Relaxed surfaces of Bi3Ga5O12 (Ia-3d)

Miller indices refer to the conventional cell with roughly a = 12.5 Å. A slab's termination, or an adsorbate's site, needn't be the most stable one. Unless it was free, the lattice is the bulk crystal's, which may come from another functional.

A (100) slab with Bi9GaO14 beyond the crystal's formula (Bi54Ga76O194, net moment 2 μB), relaxed in r2SCAN:
324
Lattice="17.7255 0 0 0 17.7255 0 0 0 30.1273" pbc="T T F"
Bi 11.869 12.952 8.127
Bi 15.509 6.37 8.641
O 13.779 13.629 8.576
Bi 15.41 15.231 8.836
Bi 6.502 15.574 8.842
Bi 6.643 6.65 8.884
O 17.375 5.263 9.135
O 7.836 4.798 9.19
O 13.702 7.893 9.237
O 5.392 8.505 9.212
O 16.684 13.566 9.216
O 8.299 14.308 9.161
O 4.688 16.759 9.187
O 13.935 17.408 9.167
O 11.234 14.46 9.348
O 10.439 7.851 9.848
O 16.763 10.378 9.847
O 12.338 11.86 9.831
O 7.818 1.588 9.879
O 14.328 2.883 9.859
O 2.86 5.482 9.872
O 5.469 11.72 9.931
O 1.556 16.672 9.893
O 10.619 0.712 10.034
O 11.56 3.732 10.046
O 9.598 10.653 10.036
O 0.711 1.716 10.055
O 3.689 2.709 10.057
O 1.779 9.585 10.101
O 2.692 12.592 10.051
Ga 14.376 1.08 10.25
Ga 7.715 3.385 10.331
Ga 1.051 5.532 10.278
Ga 12.225 7.75 10.323
Ga 9.66 14.572 10.328
Bi 12.123 16.783 10.334
Bi 5.459 1.254 10.418
Bi 16.645 3.19 10.393
Bi 10.104 5.483 10.382
Bi 3.205 7.809 10.422
Bi 14.613 9.662 10.372
Ga 5.554 9.907 10.354
Bi 7.72 12.078 10.413
Ga 16.626 12.147 10.367
Bi 1.2 14.401 10.444
Ga 3.333 16.611 10.381
Ga 13.3 4.334 10.541
O 7.85 7.306 10.541
Ga 13.582 13.226 10.529
O 5.924 14.35 10.533
O 16.752 16.086 10.543
O 7.195 16.745 10.523
Ga 0.085 17.713 10.547
Ga 8.855 0.157 10.576
Ga 4.284 4.427 10.58
O 14.929 5.446 10.572
O 5.446 6.027 10.56
Ga 9.025 8.911 10.552
Ga 0.059 8.951 10.617
Ga 4.382 13.18 10.593
O 14.328 14.981 10.698
O 16.053 8.053 10.839
O 16.111 1.009 10.897
O 1.011 7.274 10.927
O 5.98 3.373 11.022
O 12.228 6.01 10.993
O 7.313 9.938 10.996
O 14.932 12.12 11.127
O 3.31 14.881 11.087
O 9.793 16.216 11.101
O 3.693 0.24 11.63
O 13.058 0.712 11.585
Bi 2.175 2.219 11.581
Bi 11.075 2.246 11.6
O 9.081 3.725 11.586
O 0.738 4.22 11.595
O 12.625 9.086 11.582
O 4.231 9.597 11.643
Bi 2.216 11.103 11.61
Bi 11.053 11.211 11.602
O 0.223 12.54 11.635
O 9.596 13.142 11.565
Ga 15.487 6.636 11.904
Ga 6.656 6.67 11.891
Ga 6.6 15.536 11.876
Ga 15.606 15.589 11.926
O 12.593 13.203 12.166
O 0.69 0.142 12.341
O 9.018 0.779 12.348
O 13.151 3.719 12.331
O 9.598 9.042 12.339
O 3.706 4.301 12.366
O 0.222 9.638 12.386
O 4.286 12.612 12.382
O 6.005 1.031 12.748
O 16.151 3.403 12.738
O 9.874 6.027 12.713
O 7.267 12.296 12.724
O 3.423 7.293 12.765
O 14.904 9.856 12.821
O 1.006 14.872 12.77
O 12.253 16.175 12.814
O 7.921 15.023 13.035
O 7.146 5.352 13.06
O 16.806 6.126 13.082
O 14.142 7.093 13.086
O 6.168 7.989 13.072
O 16.031 14.213 13.083
O 5.31 16.024 13.079
O 15.045 16.875 13.104
Ga 0.021 4.436 13.432
Ga 8.863 4.429 13.431
Ga 13.276 8.859 13.424
Ga 8.865 13.332 13.416
Ga 4.399 0.014 13.468
Ga 13.296 0.017 13.451
Ga 7.689 1.148 13.545
Ga 14.473 3.3 13.525
Ga 9.982 7.695 13.519
Ga 4.439 8.892 13.462
Ga 17.723 13.278 13.484
Ga 12.19 14.446 13.471
Ga 1.132 16.563 13.546
Bi 10.045 16.758 13.546
Bi 16.761 1.136 13.629
Bi 5.379 3.291 13.621
Bi 12.177 5.417 13.588
Ga 3.285 5.614 13.56
Bi 7.891 10 13.592
Ga 16.591 9.988 13.567
Bi 14.303 12.111 13.554
Ga 5.605 12.182 13.568
Bi 1.16 7.928 13.669
Bi 3.282 14.272 13.651
O 9.691 11.531 13.831
O 11.527 0.82 13.917
O 0.794 2.668 13.95
O 10.635 3.644 13.909
O 12.492 10.652 13.894
O 3.648 1.788 13.973
O 2.671 9.659 13.999
O 1.774 12.507 13.979
O 7.821 2.886 14.145
O 11.707 7.835 14.144
O 10.445 14.326 14.082
O 14.319 1.578 14.154
O 1.556 5.472 14.172
O 5.461 10.449 14.181
O 16.661 11.731 14.166
O 2.854 16.704 14.164
O 14.071 4.597 14.8
O 4.583 5.213 14.832
O 8.684 8.111 14.79
O 17.019 8.699 14.826
O 13.454 14.052 14.771
O 17.557 16.988 14.804
O 8.064 17.572 14.816
O 5.171 13.445 14.854
Ga 11.081 2.232 15.047
Ga 11.078 11.091 15.023
Ga 2.213 2.232 15.08
Bi 6.647 6.639 15.064
Bi 15.51 6.579 15.064
Ga 2.216 11.091 15.104
Bi 15.51 15.486 15.064
Bi 6.647 15.608 15.064
O 16.948 4.597 15.327
O 8.711 5.213 15.295
O 4.611 8.111 15.337
O 14 8.699 15.302
O 8.123 13.445 15.273
O 13.462 16.988 15.323
O 5.23 17.572 15.311
O 17.566 14.052 15.357
O 7.833 10.449 15.946
O 16.701 1.578 15.973
O 5.473 2.886 15.982
O 11.738 5.472 15.955
O 1.587 7.835 15.983
O 14.359 11.731 15.961
O 2.849 14.326 16.045
O 10.44 16.704 15.963
O 10.623 9.659 16.128
O 11.52 12.507 16.149
O 1.767 0.82 16.211
O 9.646 1.788 16.155
O 12.5 2.668 16.177
O 2.659 3.644 16.218
O 0.802 10.652 16.233
O 3.603 11.531 16.296
Bi 14.258 1.136 16.498
Bi 7.915 3.291 16.506
Bi 1.117 5.417 16.539
Bi 12.134 7.928 16.458
Bi 5.404 10 16.535
Bi 10.012 14.272 16.476
Ga 5.605 1.148 16.582
Ga 16.546 3.3 16.602
Ga 10.009 5.614 16.568
Ga 3.312 7.695 16.608
Ga 14.429 9.988 16.561
Bi 16.717 12.111 16.573
Ga 7.689 12.182 16.559
Ga 13.296 13.278 16.643
Ga 12.162 16.563 16.581
Bi 3.249 16.758 16.581
Ga -0.002 0.017 16.676
Ga 8.895 0.014 16.659
Ga 4.431 4.429 16.696
Ga 13.273 4.436 16.696
Ga 0.018 8.859 16.703
Ga 8.855 8.892 16.665
Ga 4.429 13.332 16.711
Ga 1.104 14.446 16.657
O 14.213 6.126 17.045
O 16.878 7.093 17.041
O 14.988 14.213 17.044
O 7.984 16.024 17.048
O 15.974 16.875 17.024
O 6.148 5.352 17.067
O 7.126 7.989 17.056
O 5.373 15.023 17.093
O 16.116 9.856 17.306
O 1.041 16.175 17.313
O 7.289 1.031 17.379
O 14.868 3.403 17.39
O 3.42 6.027 17.414
O 9.871 7.293 17.363
O 6.027 12.296 17.404
O 12.288 14.872 17.357
O 13.072 9.638 17.741
O 9.008 12.612 17.745
O 12.604 0.142 17.786
O 4.276 0.779 17.779
O 0.143 3.719 17.796
O 9.588 4.301 17.761
O 3.696 9.042 17.788
O 0.701 13.203 17.962
Ga 15.533 6.636 18.223
Ga 6.638 6.67 18.236
Ga 15.414 15.589 18.201
Ga 6.694 15.536 18.252
O 9.601 0.24 18.498
O 0.236 0.712 18.542
Bi 2.219 2.246 18.527
Bi 11.119 2.219 18.546
O 4.213 3.725 18.541
O 12.556 4.22 18.532
O 0.669 9.086 18.546
O 9.063 9.597 18.484
Bi 11.078 11.103 18.517
Bi 2.241 11.211 18.525
O 13.071 12.54 18.493
O 3.698 13.142 18.562
O 16.088 12.12 19
O 9.984 14.881 19.04
O 3.501 16.216 19.027
O 7.314 3.373 19.105
O 1.066 6.01 19.134
O 5.982 9.938 19.131
O 14.909 1.009 19.23
O 12.284 7.274 19.2
O 14.967 8.053 19.288
O 16.691 14.981 19.429
Ga 9.011 4.427 19.547
Ga 13.235 8.951 19.51
Ga 8.913 13.18 19.534
Ga 4.439 0.157 19.552
Ga 17.719 4.334 19.586
O 16.091 5.446 19.555
O 7.848 6.027 19.567
O 5.444 7.306 19.586
Ga 4.269 8.911 19.575
Ga 17.437 13.226 19.599
O 7.37 14.35 19.594
O 14.267 16.086 19.584
O 6.099 16.745 19.604
Ga 13.209 17.713 19.58
Bi 7.835 1.254 19.709
Bi 14.375 3.19 19.734
Bi 3.19 5.483 19.746
Bi 10.089 7.809 19.705
Bi 5.574 12.078 19.714
Bi 12.094 14.401 19.683
Ga 9.961 16.611 19.746
Ga 5.579 3.385 19.796
Ga 12.243 5.532 19.849
Ga 1.07 7.75 19.804
Bi 16.407 9.662 19.755
Ga 7.74 9.907 19.773
Ga 14.394 12.147 19.76
Ga 3.634 14.572 19.799
Bi 1.171 16.783 19.793
Ga 16.643 1.08 19.877
O 11.515 9.585 20.026
O 2.676 0.712 20.093
O 12.583 1.716 20.073
O 9.605 2.709 20.07
O 1.734 3.732 20.081
O 3.696 10.653 20.091
O 10.602 12.592 20.076
O 5.476 1.588 20.248
O 7.825 11.72 20.196
O 11.738 16.672 20.235
O 16.691 2.883 20.268
O 10.434 5.482 20.256
O 2.855 7.851 20.279
O 14.256 10.378 20.28
O 0.956 11.86 20.297
O 2.06 14.46 20.78
O 5.458 4.798 20.937
O 17.318 7.893 20.891
O 7.902 8.505 20.915
O 14.336 13.566 20.911
O 8.606 16.759 20.94
O 13.644 5.263 20.992
O 4.995 14.308 20.966
O 17.084 17.408 20.96
Bi 6.651 6.65 21.243
Bi 15.609 15.231 21.291
Bi 6.793 15.574 21.285
Bi 15.511 6.37 21.486
O 17.241 13.629 21.552
Bi 1.426 12.952 22

A (100) slab with Bi5Ga3O12 beyond the crystal's formula (Bi26Ga38O96), relaxed in r2SCAN:
160
Lattice="12.5338 0 0 0 12.5338 0 0 0 26.9938" pbc="T T F"
Bi 6.267 3.133 7.306
Bi 0 9.4 7.306
O 4.106 2.668 7.635
O 8.428 3.599 7.635
O 2.161 8.935 7.635
O 10.373 9.866 7.635
O 1.874 0.364 8.334
O 10.66 5.903 8.334
O 4.393 6.631 8.334
O 8.14 12.169 8.334
O 11.841 1.731 8.465
O 0.693 4.536 8.465
O 6.96 7.998 8.465
O 5.574 10.803 8.465
Bi 9.537 1.513 8.827
Ga 3.204 1.582 8.78
Ga 9.33 4.684 8.78
Bi 2.997 4.754 8.827
Ga 3.063 7.849 8.78
Bi 9.264 7.78 8.827
Bi 3.27 11.021 8.827
Ga 9.471 10.951 8.78
Ga 0.102 0.105 9.005
O 6.674 1.837 8.979
O 5.859 4.43 8.979
Ga 12.432 6.162 9.005
Ga 6.165 6.371 9.005
O 12.126 8.104 8.979
O 0.407 10.697 8.979
Ga 6.369 12.429 9.005
O 4.419 0.338 9.464
O 8.115 5.929 9.464
O 1.848 6.605 9.464
O 10.686 12.196 9.464
O 2.461 2.772 10.037
Bi 0 3.133 10.005
O 10.073 3.495 10.037
O 3.806 9.039 10.037
Bi 6.267 9.4 10.005
O 8.728 9.762 10.037
Ga 6.267 3.133 10.321
Ga 0 9.4 10.321
O 0.411 0.612 10.791
O 12.123 5.655 10.791
O 5.856 6.879 10.791
O 6.678 11.922 10.791
O 9.003 1.301 11.172
O 3.531 4.966 11.172
O 9.798 7.568 11.172
O 2.736 11.233 11.172
O 4.987 2.555 11.495
O 7.547 3.712 11.495
O 1.28 8.822 11.495
O 11.254 9.979 11.495
Ga 3.122 3.12 11.873
Ga 9.412 3.147 11.873
Ga 3.145 9.387 11.873
Ga 9.388 9.414 11.873
Ga 7.905 0.033 11.98
Bi 11.052 0.131 12.043
Bi 1.482 6.136 12.043
Ga 4.628 6.234 11.98
Ga 10.895 6.3 11.98
Bi 7.749 6.398 12.043
Bi 4.785 12.402 12.043
Ga 1.638 12.501 11.98
O 11.215 2.436 12.375
O 1.318 3.831 12.375
O 7.585 8.702 12.375
O 4.949 10.098 12.375
O 2.761 1.295 12.583
O 9.773 4.972 12.583
O 3.506 7.562 12.583
O 9.028 11.239 12.583
O 6.697 0.656 13.252
O 5.837 5.611 13.252
O 12.104 6.923 13.252
O 0.43 11.878 13.252
Ga 0 3.133 13.497
Bi 6.267 3.133 13.497
Bi 0 9.4 13.497
Ga 6.267 9.4 13.497
O 8.745 2.704 13.742
O 3.789 3.563 13.742
O 10.056 8.97 13.742
O 2.478 9.83 13.742
O 10.696 0.372 14.411
O 1.838 5.895 14.411
O 8.105 6.639 14.411
O 4.429 12.161 14.411
O 0.698 1.815 14.619
O 11.836 4.452 14.619
O 5.569 8.082 14.619
O 6.965 10.719 14.619
Ga 9.368 1.495 15.014
Bi 3.002 1.651 14.951
Bi 9.532 4.616 14.951
Ga 3.166 4.772 15.014
Ga 9.433 7.762 15.014
Bi 3.265 7.918 14.951
Bi 9.269 10.883 14.951
Ga 3.101 11.039 15.014
Ga 12.52 0.012 15.121
Ga 0.014 6.255 15.121
Ga 6.281 6.279 15.121
Ga 6.253 12.522 15.121
O 5.688 1.854 15.499
O 6.846 4.413 15.499
O 0.579 8.121 15.499
O 11.955 10.68 15.499
O 8.099 0.398 15.822
O 4.435 5.869 15.822
O 10.702 6.665 15.822
O 1.832 12.136 15.822
O 10.012 2.723 16.203
O 2.521 3.544 16.203
O 8.788 8.99 16.203
O 3.746 9.811 16.203
Ga 6.267 3.133 16.673
Ga 0 9.4 16.673
O 12.172 0.673 16.956
Bi 0 3.133 16.989
O 0.361 5.594 16.956
O 6.628 6.939 16.956
Bi 6.267 9.4 16.989
O 5.906 11.861 16.956
O 3.471 1.286 17.529
O 9.063 4.981 17.529
O 2.796 7.553 17.529
O 9.738 11.248 17.529
O 7.564 2.726 18.015
Ga 9.505 3.032 17.989
Ga 3.029 3.235 17.989
O 4.97 3.541 18.015
O 11.237 8.993 18.015
Ga 9.296 9.299 17.989
Ga 3.238 9.502 17.989
O 1.297 9.808 18.015
Bi 1.621 0.137 18.167
Ga 4.716 0.07 18.214
Bi 10.913 6.13 18.167
Ga 7.818 6.196 18.214
Ga 1.551 6.337 18.214
Bi 4.646 6.404 18.167
Bi 7.888 12.397 18.167
Ga 10.983 12.463 18.214
O 1.402 2.44 18.529
O 11.132 3.827 18.529
O 4.865 8.707 18.529
O 7.669 10.094 18.529
O 9.765 1.26 18.659
O 2.769 5.007 18.659
O 9.036 7.527 18.659
O 3.498 11.274 18.659
O 5.801 0.973 19.358
O 6.732 5.294 19.358
O 0.465 7.24 19.358
O 12.068 11.561 19.358
Bi 6.267 3.133 19.688
Bi 0 9.4 19.688

A (100) slab with Bi7GaO14 beyond the crystal's formula (Bi52Ga76O194), relaxed in r2SCAN:
322
Lattice="17.7255 0 0 0 17.7255 0 0 0 27.5659" pbc="T T F"
O 5.113 13.423 7.305
Bi 6.442 14.925 7.427
Bi 6.618 6.61 7.598
Bi 15.51 6.688 7.597
Bi 15.533 15.539 7.582
O 8.461 5.326 7.938
O 4.775 7.807 7.92
O 14.356 8.529 7.907
O 7.993 13.552 7.949
O 17.412 14.415 7.907
O 13.676 16.731 7.946
O 16.773 4.817 7.957
O 4.614 17.351 7.969
O 16.747 1.592 8.595
O 5.377 2.836 8.553
O 11.704 5.473 8.596
O 1.582 7.814 8.626
O 7.808 10.37 8.605
O 14.406 11.722 8.633
O 10.488 16.696 8.6
O 11.633 12.528 8.721
O 2.847 14.714 8.653
O 1.805 0.596 8.762
O 9.529 1.715 8.805
O 12.556 2.694 8.751
O 2.624 3.726 8.812
O 10.576 9.571 8.769
O 0.734 10.606 8.786
O 3.673 11.558 8.788
Ga 5.373 1.036 8.941
Ga 9.898 5.524 9.04
Ga 4.409 13.319 9.03
Bi 14.308 1.249 9.092
Bi 7.75 3.133 9.085
Ga 16.591 3.377 9.051
Bi 1.179 5.513 9.132
Ga 3.377 7.711 9.079
Bi 12.025 7.809 9.122
Ga 14.447 9.92 9.074
Bi 5.432 10.116 9.059
Bi 16.689 12.044 9.124
Ga 7.769 12.14 9.099
Ga 1.018 14.524 9.11
Bi 9.933 14.491 9.131
Ga 12.27 16.553 9.087
O 14.893 14.326 9.244
Ga 0.015 0.167 9.322
Ga 4.366 4.281 9.284
Ga 13.146 4.424 9.272
O 5.975 5.399 9.265
O 14.307 6.027 9.257
O 16.718 7.301 9.278
O 7.263 7.791 9.269
Ga 0.165 8.894 9.313
Ga 8.861 8.957 9.303
Ga 13.295 13.162 9.273
Bi 3.144 16.724 9.292
O 16.179 16.723 9.273
Ga 8.954 17.681 9.26
O 7.164 0.895 9.362
O 5.484 15.023 9.386
O 8.101 15.984 9.44
O 14.844 3.373 9.705
O 9.918 7.273 9.703
O 3.355 5.986 9.802
O 16.184 9.955 9.777
O 6.047 12.178 9.822
O 12.239 14.846 9.827
O 1.077 16.208 9.914
Bi 11.085 11.133 10.234
O 12.604 0.236 10.307
Bi 11.041 2.215 10.3
O 9.58 4.177 10.317
O 3.727 9.088 10.309
O 13.08 9.591 10.317
Bi 2.259 11.144 10.334
O 9.094 12.564 10.346
O 0.775 13.126 10.314
O 4.167 0.678 10.368
Bi 2.15 2.311 10.443
O 0.202 3.697 10.355
Ga 6.612 6.609 10.607
Ga 15.503 6.656 10.607
Ga 15.509 15.522 10.601
Ga 6.738 15.563 10.62
O 3.75 13.195 10.899
O 9.574 0.183 11.058
O 0.171 0.771 11.096
O 4.251 3.651 11.066
O 12.567 4.298 11.057
O 0.717 9.009 11.105
O 8.987 9.543 11.087
O 13.173 12.595 11.074
O 7.263 3.356 11.427
O 12.273 7.291 11.444
O 3.445 16.151 11.435
O 14.889 1.032 11.454
O 1.017 6.009 11.502
O 6.012 9.86 11.458
O 16.171 12.299 11.457
O 9.895 14.873 11.511
O 16.005 5.344 11.781
O 7.917 6.096 11.781
O 5.292 7.103 11.784
O 15.016 7.97 11.784
O 7.148 14.181 11.816
O 16.827 15.028 11.779
O 14.2 16.012 11.777
O 6.197 16.865 11.822
Ga 13.31 0.021 12.141
Ga 8.88 4.422 12.147
Ga 13.298 8.896 12.146
Ga 4.457 0.004 12.198
Ga 17.713 4.431 12.188
Ga 12.131 5.616 12.246
Ga 4.423 8.897 12.156
Bi 5.487 12.213 12.17
Ga 0.043 13.323 12.17
Ga 8.871 13.251 12.214
Bi 12.138 14.278 12.232
Ga 3.3 14.419 12.177
Ga 10.002 16.573 12.238
Ga 16.549 1.162 12.275
Ga 5.597 3.292 12.255
Bi 14.248 3.316 12.318
Bi 3.32 5.471 12.295
Ga 1.111 7.689 12.293
Ga 7.675 9.994 12.282
Bi 16.78 10.042 12.335
Ga 14.489 12.185 12.268
Bi 7.91 1.127 12.37
Bi 10.011 7.947 12.354
Bi 1.117 16.774 12.425
O 12.505 1.802 12.645
O 1.77 3.58 12.588
O 3.62 10.647 12.624
O 2.667 0.8 12.675
O 9.64 2.654 12.668
O 11.516 9.635 12.701
O 0.782 11.556 12.687
O 10.639 12.508 12.66
O 2.866 7.804 12.848
O 1.585 14.361 12.83
O 11.741 16.725 12.819
O 5.459 1.569 12.901
O 16.681 2.889 12.895
O 10.415 5.442 12.883
O 14.333 10.447 12.856
O 7.795 11.732 12.855
O 5.229 4.59 13.529
O 13.423 5.189 13.522
O 8.124 8.706 13.55
O 14.098 13.483 13.544
O 4.589 14.08 13.478
O 8.723 16.984 13.525
O 16.974 17.599 13.545
O 17.542 8.094 13.56
Ga 2.212 2.222 13.799
Ga 11.082 2.222 13.767
Bi 6.647 6.581 13.783
Bi 15.51 6.691 13.783
Ga 2.233 11.092 13.778
Ga 11.061 11.092 13.788
Bi 15.51 15.424 13.783
Bi 6.647 15.457 13.783
O 8.065 4.59 14.036
O 17.597 5.189 14.044
O 13.477 8.094 14.006
O 5.17 8.706 14.016
O 16.922 13.483 14.022
O 4.571 16.984 14.041
O 14.045 17.599 14.02
O 8.705 14.08 14.088
O 7.835 1.569 14.664
O 14.339 2.889 14.671
O 2.879 5.442 14.683
O 10.428 7.804 14.717
O 16.687 10.447 14.71
O 5.499 11.732 14.71
O 11.71 14.361 14.736
O 1.554 16.725 14.747
O 10.627 0.8 14.891
O 0.789 1.802 14.921
O 3.654 2.654 14.898
O 1.778 9.635 14.865
O 9.674 10.647 14.942
O 12.512 11.556 14.879
O 2.655 12.508 14.906
O 11.524 3.58 14.978
Bi 12.177 16.774 15.141
Bi 5.384 1.127 15.196
Bi 16.772 3.316 15.248
Bi 3.283 7.947 15.212
Bi 14.239 10.042 15.231
Ga 14.47 1.162 15.291
Ga 7.697 3.292 15.311
Bi 9.974 5.471 15.271
Ga 1.163 5.616 15.32
Ga 12.183 7.689 15.273
Ga 5.619 9.994 15.284
Ga 16.531 12.185 15.298
Bi 1.156 14.278 15.334
Ga 3.293 16.573 15.328
Ga 8.837 0.004 15.368
Ga 17.71 0.021 15.425
Ga 4.414 4.422 15.418
Ga 13.306 4.431 15.378
Ga 8.871 8.897 15.41
Ga 17.721 8.896 15.42
Bi 7.807 12.213 15.396
Ga 4.423 13.251 15.351
Ga 13.252 13.323 15.395
Ga 9.994 14.419 15.389
O 6.146 14.181 15.75
O 7.097 16.865 15.744
O 15.015 5.344 15.785
O 5.377 6.096 15.784
O 8.002 7.103 15.782
O 16.003 7.97 15.782
O 14.193 15.028 15.786
O 16.82 16.012 15.789
O 16.131 1.032 16.112
O 6.031 3.356 16.139
O 12.277 6.009 16.064
O 1.021 7.291 16.122
O 7.282 9.86 16.107
O 14.848 12.299 16.109
O 3.399 14.873 16.055
O 9.849 16.151 16.131
O 3.72 0.183 16.508
O 13.123 0.771 16.47
O 9.043 3.651 16.5
O 0.727 4.298 16.509
O 12.577 9.009 16.461
O 4.308 9.543 16.479
O 0.121 12.595 16.492
O 9.544 13.195 16.667
Ga 6.556 15.563 16.946
Ga 6.682 6.609 16.959
Ga 15.516 6.656 16.959
Ga 15.511 15.522 16.965
Bi 11.144 2.311 17.123
O 9.127 0.678 17.198
O 13.092 3.697 17.21
O 3.714 4.177 17.248
O 0.214 9.591 17.249
Bi 11.036 11.144 17.232
O 4.2 12.564 17.22
O 0.69 0.236 17.259
Bi 2.253 2.215 17.266
O 9.567 9.088 17.257
Bi 2.209 11.133 17.332
O 12.52 13.126 17.251
O 7.247 12.178 17.743
O 1.055 14.846 17.739
O 12.217 16.208 17.651
O 9.94 5.986 17.764
O 14.835 9.955 17.789
O 16.176 3.373 17.861
O 3.376 7.273 17.863
O 5.194 15.984 18.126
Ga 13.279 0.167 18.244
O 6.13 0.895 18.204
O 7.81 15.023 18.18
Ga 8.928 4.281 18.282
Ga 0.148 4.424 18.294
O 7.319 5.399 18.301
O 16.713 6.027 18.309
O 14.302 7.301 18.288
O 6.031 7.791 18.297
Ga 13.129 8.894 18.253
Ga 4.433 8.957 18.263
Ga -0.001 13.162 18.292
O 16.126 14.326 18.322
Bi 10.15 16.724 18.273
O 14.84 16.723 18.292
Ga 4.34 17.681 18.306
Bi 12.115 5.513 18.433
Bi 1.269 7.809 18.444
Bi 14.33 12.044 18.441
Bi 3.361 14.491 18.435
Bi 16.711 1.249 18.474
Bi 5.544 3.133 18.481
Ga 14.429 3.377 18.515
Ga 3.396 5.524 18.526
Ga 9.917 7.711 18.487
Ga 16.572 9.92 18.492
Bi 7.862 10.116 18.507
Ga 5.525 12.14 18.467
Ga 8.885 13.319 18.536
Ga 12.276 14.524 18.456
Ga 1.024 16.553 18.479
Ga 7.921 1.036 18.625
O 11.489 0.596 18.804
O 3.765 1.715 18.761
O 0.738 2.694 18.815
O 10.67 3.726 18.753
O 2.718 9.571 18.797
O 12.56 10.606 18.78
O 9.621 11.558 18.778
O 1.661 12.528 18.845
O 11.713 7.814 18.94
O 16.614 11.722 18.933
O 10.447 14.714 18.913
O 14.273 1.592 18.971
O 7.917 2.836 19.013
O 1.59 5.473 18.97
O 5.486 10.37 18.961
O 2.807 16.696 18.966
O 14.247 4.817 19.609
O 4.833 5.326 19.628
O 8.519 7.807 19.646
O 5.301 13.552 19.617
O 17.344 16.731 19.619
O 8.68 17.351 19.597
O 16.664 8.529 19.659
O 13.607 14.415 19.659
Bi 6.677 6.61 19.967
Bi 15.51 6.688 19.969
Bi 15.487 15.539 19.984
Bi 6.852 14.925 20.138
O 8.181 13.423 20.261
